Relaxed structures from a DFT study of interstitial B at the Lomer edge dislocation in Si (Fd-3m)

They can include metastable forms and reference structures, such as a clean host or a free molecule. Learned potentials proposed many of the starting structures, and made any amorphous part.

The defect in the dipole's cell (BSi560, net moment 1 μB), relaxed in r2SCAN:
561
Lattice="19.118 -19.3038 -1.9265 19.1181 19.3038 1.9234 0 0 15.3992" pbc="T T T"
Si 19.2 -17.244 -0.001
Si 21.216 -15.86 -0.002
Si 17.39 -15.838 0
Si 15.894 -11.677 0.002
Si 19.63 -11.732 -0.002
Si 23.47 -11.724 -0.003
Si 12.114 -11.577 -0.004
Si 25.45 -10.36 -0.004
Si 10.195 -10.294 0.002
Si 14.038 -10.307 -0.002
Si 17.784 -10.312 0
Si 21.553 -10.335 -0.004
Si 8.277 -6.471 0.001
Si 12.118 -6.473 0
Si 15.823 -6.318 0.002
Si 19.543 -6.177 -0.008
Si 23.417 -6.138 -0.015
Si 27.363 -6.029 -0.006
Si 31.291 -6.049 0.003
Si 10.198 -5.237 0.001
Si 6.495 -5.02 0.001
Si 13.901 -5.023 0
Si 17.578 -4.817 -0.002
Si 21.41 -4.782 -0.014
Si 25.315 -4.706 -0.027
Si 33.343 -4.737 -0.002
Si 29.341 -4.594 0
Si 9.005 -1.241 0
Si 11.386 -1.243 0.001
Si 5.413 -0.761 0
Si 14.976 -0.762 -0.001
Si 1.544 -0.704 0
Si 18.847 -0.702 -0.003
Si 22.725 -0.655 -0.008
Si 35.909 -0.664 -0.003
Si 31.971 -0.55 -0.002
Si 18.851 -18.588 1.924
Si 17.581 -14.48 1.925
Si 21.395 -14.489 1.923
Si 19.533 -13.098 1.925
Si 23.395 -13.127 1.922
Si 15.824 -12.991 1.927
Si 10.197 -9.014 1.927
Si 14.035 -9.033 1.935
Si 17.788 -8.973 1.923
Si 21.558 -8.939 1.919
Si 25.451 -8.924 1.92
Si 29.314 -8.922 1.921
Si 8.267 -7.747 1.927
Si 12.127 -7.748 1.927
Si 15.882 -7.636 1.929
Si 19.634 -7.546 1.92
Si 23.477 -7.548 1.914
Si 27.378 -7.476 1.919
Si 10.196 -3.991 1.925
Si 6.586 -3.718 1.925
Si 13.806 -3.721 1.925
Si 17.39 -3.458 1.922
Si 21.222 -3.424 1.92
Si 25.17 -3.338 1.916
Si 33.466 -3.339 1.922
Si 29.317 -3.116 1.912
Si 8.508 -2.474 1.925
Si 11.885 -2.477 1.925
Si 4.989 -2.094 1.925
Si 15.402 -2.096 1.923
Si 19.199 -2.048 1.921
Si 23.066 -2.01 1.917
Si 35.572 -2.017 1.922
Si 27.056 -1.889 1.89
Si 31.569 -1.896 1.922
Si 7.939 1.9 1.924
Si 12.447 1.898 1.924
Si 3.939 2.027 1.925
Si 16.448 2.026 1.923
Si 20.306 2.061 1.923
Si 24.106 2.103 1.916
Si 34.523 2.101 1.924
Si 27.616 2.468 1.949
Si 31 2.474 1.924
Si 10.191 3.115 1.924
Si 6.043 3.349 1.924
Si 14.341 3.346 1.924
Si 18.289 3.442 1.923
Si 22.112 3.472 1.921
Si 25.703 3.725 1.923
Si 32.922 3.72 1.926
Si 29.304 3.981 1.939
Si 8.257 7.49 1.923
Si 12.129 7.487 1.924
Si 16.035 7.575 1.925
Si 19.86 7.595 1.938
Si 23.62 7.621 1.919
Si 27.382 7.744 1.927
Si 10.194 8.931 1.923
Si 14.058 8.935 1.925
Si 17.941 8.979 1.931
Si 21.729 8.986 1.922
Si 25.46 9.011 1.926
Si 23.686 12.999 1.924
Si 16.114 13.147 1.923
Si 19.982 13.115 1.924
Si 18.118 14.502 1.924
Si 21.933 14.493 1.924
Si 19.199 -17.244 3.849
Si 21.215 -15.861 3.848
Si 17.388 -15.839 3.848
Si 23.468 -11.723 3.847
Si 25.447 -10.359 3.846
Si 17.784 -10.309 3.849
Si 21.556 -10.327 3.849
Si 19.537 -6.182 3.85
Si 23.404 -6.154 3.847
Si 27.356 -6.03 3.844
Si 31.28 -6.037 3.842
Si 17.578 -4.815 3.848
Si 21.403 -4.791 3.849
Si 25.296 -4.731 3.846
Si 33.339 -4.736 3.846
Si 29.319 -4.571 3.841
Si 9.005 -1.241 3.85
Si 14.978 -0.762 3.848
Si 1.543 -0.704 3.85
Si 18.85 -0.705 3.848
Si 22.729 -0.661 3.847
Si 35.907 -0.664 3.847
Si 31.964 -0.547 3.848
Si 7.547 0.549 3.849
Si 12.842 0.548 3.849
Si 3.605 0.673 3.85
Si 16.785 0.672 3.848
Si 20.662 0.715 3.848
Si 24.536 0.773 3.849
Si 34.097 0.766 3.847
Si 30.503 1.24 3.849
Si 10.191 4.576 3.848
Si 6.168 4.747 3.849
Si 14.215 4.744 3.848
Si 18.109 4.812 3.846
Si 21.921 4.827 3.844
Si 25.605 5.023 3.85
Si 8.23 6.041 3.848
Si 12.153 6.038 3.847
Si 16.109 6.169 3.846
Si 19.967 6.209 3.845
Si 23.68 6.314 3.849
Si 21.73 10.325 3.846
Si 25.461 10.296 3.85
Si 14.061 10.368 3.849
Si 17.944 10.375 3.845
Si 19.883 11.747 3.847
Si 23.618 11.686 3.849
Si 12.14 11.814 3.85
Si 16.03 11.751 3.847
Si 22.121 15.849 3.849
Si 18.296 15.873 3.848
Si 20.312 17.256 3.848
Si 15.893 -11.675 3.85
Si 19.631 -11.727 3.85
Si 12.096 -11.599 3.882
Si 10.193 -10.294 3.854
Si 14.025 -10.321 3.868
Si 8.276 -6.471 3.851
Si 12.116 -6.473 3.852
Si 15.824 -6.313 3.85
Si 10.196 -5.237 3.851
Si 6.494 -5.019 3.851
Si 13.899 -5.023 3.851
Si 11.387 -1.243 3.85
Si 5.413 -0.761 3.85
Si 26.668 -0.556 3.851
Si 28.122 1.231 3.863
Si 33.014 5.022 3.852
Si 29.307 5.229 3.865
Si 27.391 6.469 3.852
Si 31.226 6.464 3.856
Si 19.852 7.604 5.747
Si 18.85 -18.589 5.773
Si 17.571 -14.482 5.774
Si 21.391 -14.49 5.773
Si 19.526 -13.1 5.773
Si 23.392 -13.128 5.772
Si 15.818 -12.988 5.774
Si 10.193 -9.014 5.779
Si 14.044 -9.018 5.78
Si 17.789 -8.974 5.777
Si 21.563 -8.935 5.779
Si 25.454 -8.924 5.772
Si 29.317 -8.925 5.768
Si 8.264 -7.745 5.777
Si 12.125 -7.748 5.778
Si 15.891 -7.626 5.777
Si 19.635 -7.547 5.778
Si 23.484 -7.543 5.783
Si 27.382 -7.477 5.77
Si 10.196 -3.99 5.775
Si 6.586 -3.718 5.775
Si 13.808 -3.72 5.775
Si 17.392 -3.456 5.774
Si 21.228 -3.419 5.777
Si 25.179 -3.338 5.775
Si 33.469 -3.341 5.771
Si 29.324 -3.126 5.773
Si 8.508 -2.474 5.775
Si 11.885 -2.476 5.775
Si 4.99 -2.094 5.775
Si 15.404 -2.095 5.774
Si 19.203 -2.046 5.775
Si 23.074 -2.005 5.779
Si 35.573 -2.018 5.771
Si 27.07 -1.898 5.809
Si 31.571 -1.901 5.771
Si 7.938 1.9 5.774
Si 12.446 1.898 5.773
Si 3.938 2.027 5.774
Si 16.447 2.027 5.772
Si 20.305 2.061 5.771
Si 24.095 2.098 5.785
Si 34.521 2.1 5.771
Si 27.616 2.462 5.782
Si 30.995 2.473 5.775
Si 10.191 3.115 5.773
Si 6.043 3.348 5.774
Si 14.339 3.347 5.773
Si 18.287 3.444 5.772
Si 22.106 3.478 5.768
Si 25.698 3.717 5.773
Si 32.919 3.718 5.776
Si 29.299 3.98 5.794
Si 8.255 7.49 5.772
Si 12.127 7.486 5.771
Si 16.035 7.572 5.768
Si 23.615 7.628 5.774
Si 27.381 7.745 5.775
Si 10.192 8.931 5.771
Si 14.06 8.929 5.768
Si 17.936 8.984 5.759
Si 21.724 8.991 5.771
Si 25.459 9.012 5.775
Si 23.684 12.999 5.774
Si 16.111 13.146 5.773
Si 19.98 13.114 5.772
Si 18.116 14.502 5.773
Si 21.932 14.493 5.774
Si 21.849 4.908 7.631
Si 19.186 -17.244 7.698
Si 21.207 -15.861 7.697
Si 17.37 -15.84 7.698
Si 15.891 -11.678 7.7
Si 19.628 -11.733 7.698
Si 23.469 -11.725 7.697
Si 12.108 -11.579 7.706
Si 25.45 -10.36 7.697
Si 14.035 -10.308 7.702
Si 17.782 -10.314 7.7
Si 21.552 -10.336 7.698
Si 8.277 -6.47 7.701
Si 12.118 -6.47 7.701
Si 15.829 -6.31 7.701
Si 19.547 -6.176 7.703
Si 23.43 -6.131 7.714
Si 31.308 -6.066 7.677
Si 27.374 -6.033 7.695
Si 10.198 -5.236 7.701
Si 6.495 -5.019 7.7
Si 13.903 -5.021 7.7
Si 17.585 -4.812 7.7
Si 21.417 -4.783 7.707
Si 25.335 -4.696 7.726
Si 33.353 -4.745 7.69
Si 29.367 -4.619 7.671
Si 9.005 -1.24 7.7
Si 11.387 -1.243 7.7
Si 5.413 -0.761 7.7
Si 14.977 -0.761 7.698
Si 1.544 -0.704 7.7
Si 18.85 -0.7 7.7
Si 35.909 -0.665 7.696
Si 22.731 -0.648 7.704
Si 31.975 -0.555 7.695
Si 7.547 0.549 7.699
Si 12.84 0.549 7.699
Si 3.605 0.673 7.699
Si 16.782 0.676 7.698
Si 20.658 0.726 7.701
Si 24.529 0.794 7.74
Si 34.097 0.764 7.694
Si 28.125 1.207 7.684
Si 30.499 1.221 7.688
Si 10.188 4.577 7.697
Si 6.165 4.747 7.698
Si 14.207 4.746 7.696
Si 18.094 4.82 7.692
Si 25.606 5.019 7.698
Si 33.008 5.024 7.697
Si 8.227 6.042 7.697
Si 12.148 6.04 7.696
Si 16.097 6.174 7.695
Si 19.918 6.261 7.667
Si 23.673 6.314 7.699
Si 31.174 6.408 7.735
Si 27.383 6.471 7.701
Si 21.726 10.326 7.697
Si 25.458 10.296 7.7
Si 14.067 10.361 7.688
Si 17.953 10.36 7.693
Si 16.038 11.74 7.693
Si 19.882 11.747 7.697
Si 23.616 11.685 7.698
Si 12.148 11.805 7.683
Si 22.121 15.849 7.699
Si 18.297 15.872 7.698
Si 20.312 17.256 7.698
Si 26.684 -0.582 7.801
Si 29.242 5.145 7.771
Si 23.881 2.299 9.506
Si 18.858 -18.59 9.623
Si 17.572 -14.484 9.623
Si 21.391 -14.491 9.622
Si 19.526 -13.102 9.623
Si 23.393 -13.129 9.622
Si 15.817 -12.993 9.624
Si 10.193 -9.012 9.626
Si 14.043 -9.019 9.626
Si 17.787 -8.976 9.624
Si 21.558 -8.943 9.622
Si 25.456 -8.925 9.622
Si 29.319 -8.926 9.62
Si 8.263 -7.745 9.626
Si 12.125 -7.747 9.625
Si 15.89 -7.627 9.625
Si 19.634 -7.551 9.624
Si 23.479 -7.555 9.623
Si 27.387 -7.478 9.622
Si 10.199 -3.99 9.625
Si 6.588 -3.719 9.625
Si 13.812 -3.719 9.624
Si 17.402 -3.451 9.624
Si 21.26 -3.402 9.631
Si 33.499 -3.352 9.617
Si 29.42 -3.182 9.579
Si 8.51 -2.475 9.624
Si 11.888 -2.475 9.625
Si 4.993 -2.094 9.625
Si 15.409 -2.092 9.624
Si 19.214 -2.038 9.627
Si 23.121 -1.982 9.632
Si 35.589 -2.022 9.62
Si 31.611 -1.919 9.613
Si 7.934 1.9 9.624
Si 12.437 1.898 9.623
Si 3.932 2.027 9.624
Si 16.426 2.031 9.62
Si 20.265 2.077 9.615
Si 34.494 2.099 9.622
Si 30.967 2.476 9.602
Si 10.185 3.116 9.623
Si 6.039 3.349 9.623
Si 14.327 3.35 9.622
Si 18.258 3.453 9.621
Si 21.964 3.618 9.556
Si 25.677 3.715 9.623
Si 32.892 3.728 9.618
Si 8.256 7.489 9.622
Si 12.128 7.487 9.621
Si 16.032 7.575 9.62
Si 19.859 7.592 9.617
Si 23.609 7.626 9.623
Si 27.373 7.742 9.628
Si 10.194 8.93 9.621
Si 14.056 8.936 9.619
Si 17.941 8.977 9.621
Si 21.721 8.992 9.623
Si 25.453 9.012 9.625
Si 29.306 9.008 9.627
Si 23.686 12.997 9.623
Si 16.122 13.138 9.619
Si 19.984 13.112 9.622
Si 18.121 14.5 9.622
Si 21.934 14.492 9.623
Si 25.277 -3.275 9.659
Si 27.461 2.195 9.709
Si 29.156 3.847 9.703
Si 27.298 -1.9 9.778
Si 26.074 0.367 10.751
Si 19.199 -17.245 11.549
Si 21.215 -15.861 11.548
Si 17.387 -15.841 11.549
Si 15.89 -11.679 11.549
Si 19.628 -11.733 11.547
Si 23.469 -11.725 11.546
Si 12.106 -11.583 11.544
Si 25.45 -10.361 11.546
Si 14.033 -10.311 11.546
Si 17.781 -10.315 11.548
Si 21.553 -10.336 11.546
Si 12.118 -6.471 11.55
Si 15.828 -6.31 11.549
Si 19.543 -6.179 11.547
Si 23.415 -6.149 11.544
Si 31.297 -6.051 11.547
Si 27.375 -6.027 11.544
Si 10.198 -5.236 11.55
Si 13.902 -5.021 11.549
Si 17.583 -4.812 11.548
Si 21.413 -4.789 11.546
Si 25.314 -4.725 11.545
Si 33.351 -4.741 11.547
Si 29.359 -4.588 11.545
Si 9.004 -1.242 11.549
Si 5.415 -0.761 11.55
Si 14.966 -0.761 11.548
Si 1.549 -0.705 11.549
Si 18.82 -0.694 11.546
Si 35.924 -0.669 11.546
Si 22.678 -0.628 11.537
Si 32.01 -0.584 11.548
Si 7.547 0.549 11.549
Si 12.834 0.55 11.548
Si 3.608 0.673 11.55
Si 16.763 0.681 11.547
Si 20.621 0.733 11.545
Si 34.114 0.757 11.548
Si 24.08 1.194 11.527
Si 30.615 1.241 11.535
Si 10.188 4.577 11.548
Si 6.166 4.747 11.548
Si 14.208 4.746 11.548
Si 18.094 4.821 11.549
Si 21.875 4.876 11.55
Si 25.597 5.011 11.55
Si 33.006 5.019 11.549
Si 8.228 6.042 11.548
Si 12.149 6.04 11.547
Si 16.097 6.177 11.548
Si 23.673 6.313 11.549
Si 31.199 6.435 11.544
Si 21.725 10.325 11.549
Si 14.064 10.366 11.546
Si 17.952 10.361 11.548
Si 16.038 11.742 11.547
Si 19.881 11.747 11.548
Si 23.615 11.686 11.549
Si 12.144 11.813 11.544
Si 22.127 15.847 11.548
Si 18.309 15.869 11.547
Si 20.319 17.254 11.548
Si 8.277 -6.47 11.551
Si 6.495 -5.019 11.55
Si 11.384 -1.244 11.55
B 27.327 -0.902 11.565
Si 29.269 5.19 11.56
Si 19.937 6.24 11.551
Si 27.376 6.467 11.553
Si 25.456 10.296 11.55
Si 28.284 0.877 11.714
Si 27.181 -1.871 13.325
Si 25.235 -3.291 13.441
Si 18.852 -18.589 13.474
Si 17.579 -14.483 13.473
Si 21.395 -14.49 13.472
Si 19.531 -13.101 13.473
Si 23.395 -13.128 13.472
Si 15.826 -12.989 13.476
Si 10.194 -9.014 13.475
Si 14.043 -9.02 13.471
Si 17.786 -8.977 13.472
Si 21.558 -8.943 13.47
Si 25.456 -8.924 13.47
Si 29.318 -8.924 13.471
Si 8.265 -7.746 13.475
Si 12.126 -7.748 13.474
Si 15.889 -7.628 13.472
Si 19.633 -7.551 13.47
Si 23.479 -7.554 13.468
Si 27.386 -7.476 13.468
Si 10.197 -3.991 13.475
Si 6.587 -3.719 13.475
Si 13.809 -3.72 13.475
Si 17.395 -3.454 13.472
Si 21.247 -3.4 13.459
Si 33.478 -3.343 13.473
Si 29.345 -3.143 13.488
Si 8.509 -2.475 13.475
Si 11.886 -2.476 13.475
Si 4.991 -2.094 13.475
Si 15.404 -2.094 13.472
Si 19.205 -2.04 13.468
Si 23.102 -1.98 13.454
Si 35.579 -2.019 13.472
Si 31.579 -1.912 13.479
Si 7.937 1.9 13.474
Si 12.441 1.899 13.474
Si 3.938 2.027 13.474
Si 16.433 2.031 13.475
Si 20.283 2.072 13.478
Si 34.52 2.097 13.473
Si 27.611 2.341 13.457
Si 31.004 2.474 13.481
Si 10.188 3.115 13.474
Si 6.042 3.348 13.473
Si 14.331 3.35 13.474
Si 18.271 3.45 13.474
Si 22.017 3.57 13.515
Si 25.727 3.688 13.462
Si 32.925 3.724 13.477
Si 29.258 3.925 13.469
Si 8.257 7.489 13.473
Si 12.129 7.487 13.473
Si 16.033 7.576 13.474
Si 19.859 7.593 13.48
Si 23.61 7.625 13.475
Si 27.375 7.745 13.476
Si 10.195 8.93 13.472
Si 14.057 8.936 13.473
Si 17.941 8.978 13.476
Si 21.722 8.991 13.474
Si 25.454 9.012 13.476
Si 29.308 9.009 13.473
Si 23.686 12.998 13.474
Si 16.12 13.14 13.474
Si 19.983 13.113 13.474
Si 18.121 14.501 13.474
Si 21.934 14.492 13.474
Si 23.971 2.25 13.581
Si 26.688 -0.565 15.313
Si 7.547 0.549 15.399
Si 12.84 0.548 15.398
Si 3.606 0.673 15.4
Si 16.781 0.675 15.397
Si 20.656 0.721 15.395
Si 24.53 0.776 15.38
Si 34.099 0.766 15.399
Si 28.125 1.229 15.439
Si 30.505 1.232 15.401
Si 10.19 4.577 15.398
Si 6.168 4.747 15.398
Si 14.211 4.746 15.4
Si 18.1 4.819 15.402
Si 21.876 4.882 15.437
Si 25.624 5.009 15.385
Si 33.018 5.024 15.402
Si 29.289 5.195 15.392
Si 8.23 6.042 15.398
Si 12.151 6.04 15.399
Si 16.102 6.174 15.4
Si 19.937 6.244 15.417
Si 23.688 6.303 15.393
Si 31.21 6.442 15.392
Si 27.394 6.47 15.401
Si 21.726 10.325 15.399
Si 25.458 10.296 15.4
Si 14.064 10.367 15.4
Si 17.952 10.362 15.402
Si 16.037 11.743 15.4
Si 19.882 11.747 15.399
Si 23.616 11.685 15.399
Si 12.144 11.814 15.4
Si 22.124 15.849 15.398
Si 18.301 15.872 15.399
Si 20.315 17.256 15.398
